Relaxed structures: Pmn21 Cu2CdSiS4(010) on Fm-3m NaI(100)

3 cells of Cu2CdSiS4(010) on 7 of NaI(100), with [10-1] along [01-3]; the film is strained by +2.9% and −2.1% in the plane and −0.3% along its normal. The learned potential PET-MAD placed the film on the substrate, for up to three pairs of terminations. DFT then relaxed up to 6 Å on each side of the interface, with the rest of the substrate held and the rest of the film rigid, and the same atoms of each slab alone.

The interface (24 Cd, 48 Cu, 42 I, 42 Na, 96 S and 24 Si atoms), relaxed in r2SCAN+rVV10:
276
Lattice="4.512 9.0239 0 -13.5359 4.512 0 0 0 56" pbc="T T F"
I -13.53 4.511 6.744
I -9.018 4.511 6.744
I -4.506 4.511 6.744
I 0.006 4.511 6.744
I -9.018 9.023 6.744
I -4.506 9.023 6.744
I 0.006 9.023 6.744
Na -6.761 2.256 6.917
Na -2.249 2.256 6.917
Na -11.272 6.768 6.917
Na -6.761 6.768 6.917
Na -2.249 6.768 6.917
Na 2.263 6.768 6.917
Na -6.761 11.28 6.917
I -6.765 2.257 10.019
I -2.253 2.257 10.019
Na -13.524 4.517 9.954
Na -9.012 4.517 9.954
Na -4.5 4.517 9.954
Na 0.012 4.517 9.954
I -11.277 6.769 10.019
I -6.765 6.769 10.019
I -2.253 6.769 10.019
I 2.259 6.769 10.019
Na -9.012 9.028 9.954
Na -4.5 9.028 9.954
Na 0.012 9.028 9.954
I -6.765 11.281 10.019
I 0 0 13.176
Na -6.768 2.256 13.176
Na -2.256 2.256 13.176
I -9.024 4.512 13.176
I -4.512 4.512 13.176
I 0 4.512 13.176
Na -11.28 6.768 13.176
Na -6.768 6.768 13.176
Na -2.256 6.768 13.176
Na 2.256 6.768 13.176
I -9.024 9.024 13.176
I -4.512 9.024 13.176
I 0 9.024 13.176
Na -6.768 11.28 13.176
Na 0 0 16.367
I -6.768 2.256 16.367
I -2.256 2.256 16.367
Na -9.024 4.512 16.367
Na -4.512 4.512 16.367
Na 0 4.512 16.367
I -11.28 6.768 16.367
I -6.768 6.768 16.367
I -2.256 6.768 16.367
I 2.256 6.768 16.367
Na -9.024 9.024 16.367
Na -4.512 9.024 16.367
Na 0 9.024 16.367
I -6.768 11.28 16.367
Na -11.278 6.77 19.409
I -8.999 4.451 19.504
I -0.022 4.577 19.525
Na -6.782 6.757 19.528
I -9 9.028 19.451
I 4.489 9.03 19.462
Na -6.774 11.277 19.533
Na -2.237 2.269 19.557
I -4.51 4.509 19.638
Na -2.249 6.779 19.607
Na 2.27 6.772 19.56
Na -2.265 11.265 19.606
I -4.481 8.997 19.694
I -0.03 9.044 19.686
I -11.256 6.787 22.391
Na 0.005 0.1 22.597
I -6.884 6.674 22.641
Na -9.02 8.962 22.575
I -2.147 2.35 22.688
Na -9.197 4.529 22.666
Na 0.166 4.503 22.703
I 2.401 6.718 22.709
I -6.918 11.355 22.656
Na -4.522 4.485 22.834
Na 0.178 9.068 22.927
Na -4.735 8.985 22.98
I -2.095 6.744 23.245
I -2.489 11.282 23.155
S 1.574 3.904 25.674
S -11.159 5.029 25.659
S 0.807 8.152 25.667
S -5.853 9.828 25.696
S -4.379 2.454 25.762
S -5.105 6.518 25.807
Cu -1.291 7.305 25.841
Cu -2.071 11.016 25.908
Cu -0.5 3.447 26.338
Cu -7.168 5.866 26.313
S -8.751 7.419 26.337
Cu -7.96 9.479 26.31
Cu -8.633 13.35 26.338
S -1.198 1.365 26.452
S -2.692 8.94 26.545
Si -10.837 6.895 26.655
Si 1.201 9.943 26.736
Cd 1.917 6.166 26.779
Si -4.751 8.369 26.787
Cd -5.526 12.085 26.837
S -7.582 3.765 26.964
Cd -3.976 4.599 27.013
S -1.55 5.323 26.962
S -9.119 11.271 26.974
Cd -0.213 1.611 28.836
S -11.288 6.792 28.761
Cd -7.771 7.611 28.762
S 0.743 9.8 28.827
S -5.312 8.29 28.852
Cd -1.705 9.147 28.866
Si -7.035 3.891 29.045
Si -0.982 5.418 29.035
Si -8.53 11.4 29.05
S 1.087 5.935 29.187
S -6.464 11.94 29.2
S -4.978 4.417 29.31
Cu -3.553 2.753 29.942
Cu -10.414 5.016 29.93
Cu 1.646 8.014 29.949
Cu -11.102 8.759 29.926
Cu -5.088 10.28 29.938
S -1.411 3.55 30.02
S -8.162 5.413 30.039
Cu -4.369 6.532 29.952
S -8.944 9.537 30.025
S -2.949 11.065 30.039
S -2.122 6.906 30.054
S 3.889 8.405 30.054
S -4.386 2.379 32.077
S 1.63 3.883 32.077
S -11.213 5.056 32.098
S -5.197 6.56 32.098
S 0.819 8.064 32.098
S -5.89 9.899 32.077
Cu -0.631 3.526 32.196
Cu -7.35 5.748 32.195
Cu -1.334 7.252 32.195
Cu -8.151 9.542 32.196
Cu -2.135 11.046 32.196
Cu -8.854 13.268 32.195
S -1.186 1.42 32.916
S -8.706 7.436 32.916
S -2.69 8.94 32.916
Si -10.771 6.903 33.105
Si -4.755 8.407 33.105
Si 1.261 9.911 33.105
Cd -4.013 4.616 33.27
Cd 2.003 6.12 33.27
Cd -5.517 12.136 33.27
S -7.564 3.779 33.355
S -1.548 5.283 33.355
S -9.068 11.299 33.355
S -11.321 6.789 35.172
S -5.305 8.293 35.172
S 0.711 9.797 35.172
Cd -0.25 1.613 35.259
Cd -7.77 7.629 35.259
Cd -1.754 9.133 35.259
Si -7.015 3.897 35.422
Si -1 5.401 35.422
Si -8.519 11.417 35.422
S -4.95 4.428 35.615
S 1.066 5.932 35.615
S -6.454 11.948 35.615
Cu -3.587 2.744 36.332
Cu -10.408 5.032 36.336
Cu -4.392 6.537 36.336
Cu 1.624 8.04 36.336
Cu -11.107 8.76 36.332
Cu -5.091 10.264 36.332
S -1.436 3.553 36.432
S -8.147 5.39 36.45
S -2.131 6.894 36.45
S 3.885 8.398 36.45
S -8.956 9.569 36.432
S -2.94 11.073 36.432
S -4.386 2.379 38.474
S 1.63 3.883 38.474
S -11.213 5.056 38.495
S -5.197 6.56 38.495
S 0.819 8.064 38.495
S -5.89 9.899 38.474
Cu -0.631 3.526 38.593
Cu -7.35 5.748 38.591
Cu -1.334 7.252 38.591
Cu -8.151 9.542 38.593
Cu -2.135 11.046 38.593
Cu -8.854 13.268 38.591
S -1.186 1.42 39.312
S -8.706 7.436 39.312
S -2.69 8.94 39.312
Si -10.771 6.903 39.501
Si -4.755 8.407 39.501
Si 1.261 9.911 39.501
Cd -4.013 4.616 39.666
Cd 2.003 6.12 39.666
Cd -5.517 12.136 39.666
S -7.564 3.779 39.752
S -1.548 5.283 39.752
S -9.068 11.299 39.752
S -11.321 6.789 41.569
S -5.305 8.293 41.569
S 0.711 9.797 41.569
Cd -0.25 1.613 41.655
Cd -7.77 7.629 41.655
Cd -1.754 9.133 41.655
Si -7.015 3.897 41.819
Si -1 5.401 41.819
Si -8.519 11.417 41.819
S -4.95 4.428 42.011
S 1.066 5.932 42.011
S -6.454 11.948 42.011
Cu -3.587 2.744 42.729
Cu -10.408 5.032 42.732
Cu -4.392 6.537 42.732
Cu 1.624 8.04 42.732
Cu -11.107 8.76 42.729
Cu -5.091 10.264 42.729
S -1.436 3.553 42.829
S -8.147 5.39 42.846
S -2.131 6.894 42.846
S 3.885 8.398 42.846
S -8.956 9.569 42.829
S -2.94 11.073 42.829
S -4.399 2.406 44.853
S 1.617 3.91 44.853
S -11.212 5.036 44.88
S -5.196 6.54 44.88
S 0.82 8.044 44.88
S -5.903 9.926 44.853
Cu -0.639 3.536 44.993
Cu -7.342 5.734 44.99
Cu -1.326 7.238 44.99
Cu -8.159 9.552 44.993
Cu -2.143 11.056 44.993
Cu -8.846 13.254 44.99
S -1.194 1.416 45.665
S -8.713 7.432 45.665
S -2.698 8.936 45.665
Si -10.779 6.909 45.842
Si -4.763 8.413 45.842
Si 1.253 9.917 45.842
S -7.543 3.785 46.15
Cd -3.99 4.618 46.106
S -1.527 5.289 46.15
Cd 2.026 6.123 46.106
S -9.047 11.305 46.15
Cd -5.494 12.139 46.106
S -11.369 6.797 47.901
S -5.353 8.301 47.901
S 0.663 9.805 47.901
Cd -0.328 1.622 48.058
Cd -7.848 7.638 48.058
Cd -1.832 9.142 48.058
Si -7.048 3.911 48.258
Si -1.032 5.415 48.258
Si -8.552 11.431 48.258
Cu -3.338 2.861 48.539
S -4.957 4.412 48.522
Cu -10.207 4.988 48.531
S 1.059 5.916 48.522
Cu -4.191 6.492 48.531
Cu 1.825 7.996 48.531
Cu -10.858 8.877 48.539
Cu -4.842 10.38 48.539
S -6.461 11.932 48.522
S -1.385 3.582 49.287
S -8.154 5.419 49.261
S -2.138 6.923 49.261
S 3.878 8.427 49.261
S -8.905 9.598 49.287
S -2.889 11.102 49.287

The strained slab of Pmn21 Cu2CdSiS4(010) alone (24 Cd, 48 Cu, 96 S and 24 Si atoms), relaxed in r2SCAN+rVV10:
192
Lattice="4.512 9.0239 0 -13.5359 4.512 0 0 0 38.4" pbc="T T F"
S -4.402 2.403 7.392
S 1.614 3.906 7.393
S -11.172 5.069 7.377
S -5.157 6.573 7.376
S 0.859 8.078 7.377
S -5.905 9.922 7.393
S -1.209 1.395 8.147
Cu -0.447 3.465 8.099
Cu -7.133 5.858 8.094
S -8.729 7.411 8.147
Cu -1.116 7.363 8.095
S -2.713 8.915 8.147
Cu -7.966 9.48 8.099
Cu -1.95 10.985 8.098
Cu -8.636 13.378 8.094
Si -10.83 6.904 8.408
Si -4.814 8.407 8.408
Si 1.202 9.913 8.408
Cd -4.087 4.617 8.599
Cd 1.929 6.121 8.599
Cd -5.591 12.136 8.599
S -7.618 3.773 8.739
S -1.601 5.278 8.739
S -9.121 11.293 8.739
Cd -0.238 1.613 10.549
S -11.31 6.785 10.511
Cd -7.758 7.629 10.55
S -5.294 8.289 10.511
Cd -1.742 9.133 10.55
S 0.722 9.793 10.511
Si -7.034 3.894 10.808
Si -1.018 5.398 10.809
Si -8.538 11.414 10.809
S -4.967 4.417 10.977
S 1.049 5.921 10.977
S -6.471 11.937 10.977
Cu -3.588 2.731 11.668
Cu -10.415 5.023 11.675
Cu -4.399 6.527 11.675
Cu 1.617 8.031 11.675
Cu -11.108 8.747 11.668
Cu -5.092 10.251 11.668
S -1.443 3.531 11.778
S -8.165 5.41 11.797
S -2.149 6.915 11.797
S 3.867 8.419 11.797
S -8.963 9.547 11.778
S -2.947 11.051 11.778
S -4.396 2.374 13.816
S 1.62 3.878 13.816
S -11.223 5.05 13.836
S -5.207 6.554 13.836
S 0.809 8.058 13.836
S -5.9 9.894 13.816
Cu -0.641 3.52 13.934
Cu -7.36 5.743 13.933
Cu -1.344 7.247 13.933
Cu -8.161 9.536 13.934
Cu -2.145 11.04 13.934
Cu -8.864 13.263 13.933
S -1.196 1.414 14.654
S -8.716 7.43 14.654
S -2.7 8.934 14.654
Si -10.781 6.897 14.843
Si -4.765 8.402 14.843
Si 1.251 9.905 14.843
Cd -4.023 4.611 15.008
Cd 1.993 6.114 15.008
Cd -5.527 12.13 15.008
S -7.574 3.773 15.093
S -1.558 5.277 15.093
S -9.078 11.293 15.093
S -11.331 6.783 16.91
S -5.315 8.287 16.91
S 0.701 9.791 16.91
Cd -0.26 1.607 16.997
Cd -7.78 7.623 16.997
Cd -1.764 9.127 16.997
Si -7.025 3.891 17.16
Si -1.009 5.395 17.16
Si -8.529 11.411 17.16
S -4.96 4.422 17.353
S 1.056 5.926 17.353
S -6.464 11.942 17.353
Cu -3.596 2.738 18.07
Cu -10.418 5.027 18.074
Cu -4.402 6.531 18.074
Cu 1.614 8.035 18.074
Cu -11.116 8.755 18.07
Cu -5.1 10.258 18.07
S -1.446 3.547 18.17
S -8.157 5.385 18.188
S -2.141 6.889 18.188
S 3.875 8.393 18.188
S -8.965 9.563 18.17
S -2.95 11.067 18.17
S -4.396 2.374 20.212
S 1.62 3.878 20.212
S -11.223 5.05 20.233
S -5.207 6.554 20.233
S 0.809 8.058 20.233
S -5.9 9.894 20.212
Cu -0.641 3.52 20.331
Cu -7.36 5.743 20.33
Cu -1.344 7.247 20.33
Cu -8.161 9.536 20.331
Cu -2.145 11.04 20.331
Cu -8.864 13.263 20.33
S -1.196 1.414 21.05
S -8.716 7.43 21.05
S -2.7 8.934 21.05
Si -10.781 6.897 21.24
Si -4.765 8.402 21.24
Si 1.251 9.905 21.24
Cd -4.023 4.611 21.405
Cd 1.993 6.114 21.405
Cd -5.527 12.13 21.405
S -7.574 3.773 21.49
S -1.558 5.277 21.49
S -9.078 11.293 21.49
S -11.331 6.783 23.307
S -5.315 8.287 23.307
S 0.701 9.791 23.307
Cd -0.26 1.607 23.393
Cd -7.78 7.623 23.393
Cd -1.764 9.127 23.393
Si -7.025 3.891 23.557
Si -1.009 5.395 23.557
Si -8.529 11.411 23.557
S -4.96 4.422 23.749
S 1.056 5.926 23.749
S -6.464 11.942 23.749
Cu -3.596 2.738 24.467
Cu -10.418 5.027 24.47
Cu -4.402 6.531 24.47
Cu 1.614 8.035 24.47
Cu -11.116 8.755 24.467
Cu -5.1 10.258 24.467
S -1.446 3.547 24.567
S -8.157 5.385 24.584
S -2.141 6.889 24.584
S 3.875 8.393 24.584
S -8.965 9.563 24.567
S -2.95 11.067 24.567
S -4.409 2.401 26.591
S 1.607 3.905 26.591
S -11.222 5.031 26.618
S -5.206 6.535 26.618
S 0.81 8.039 26.618
S -5.913 9.92 26.591
Cu -0.649 3.53 26.731
Cu -7.352 5.728 26.729
Cu -1.336 7.232 26.729
Cu -8.169 9.546 26.731
Cu -2.153 11.05 26.731
Cu -8.856 13.248 26.729
S -1.204 1.411 27.404
S -8.723 7.427 27.404
S -2.707 8.931 27.404
Si -10.789 6.903 27.58
Si -4.773 8.407 27.58
Si 1.243 9.911 27.58
Cd -4 4.613 27.845
Cd 2.016 6.117 27.845
Cd -5.504 12.133 27.845
S -7.553 3.78 27.888
S -1.537 5.284 27.888
S -9.057 11.3 27.888
S -11.379 6.791 29.639
S -5.363 8.295 29.639
S 0.653 9.799 29.639
Cd -0.338 1.616 29.796
Cd -7.858 7.632 29.796
Cd -1.842 9.136 29.796
Si -7.058 3.905 29.996
Si -1.042 5.41 29.996
Si -8.562 11.425 29.996
Cu -3.348 2.855 30.278
S -4.967 4.406 30.26
Cu -10.217 4.982 30.269
S 1.049 5.91 30.26
Cu -4.201 6.486 30.269
Cu 1.815 7.99 30.269
Cu -10.868 8.871 30.278
Cu -4.852 10.375 30.278
S -6.471 11.926 30.26
S -1.395 3.577 31.025
S -8.164 5.413 30.999
S -2.148 6.918 30.999
S 3.868 8.421 30.999
S -8.915 9.593 31.025
S -2.899 11.097 31.025
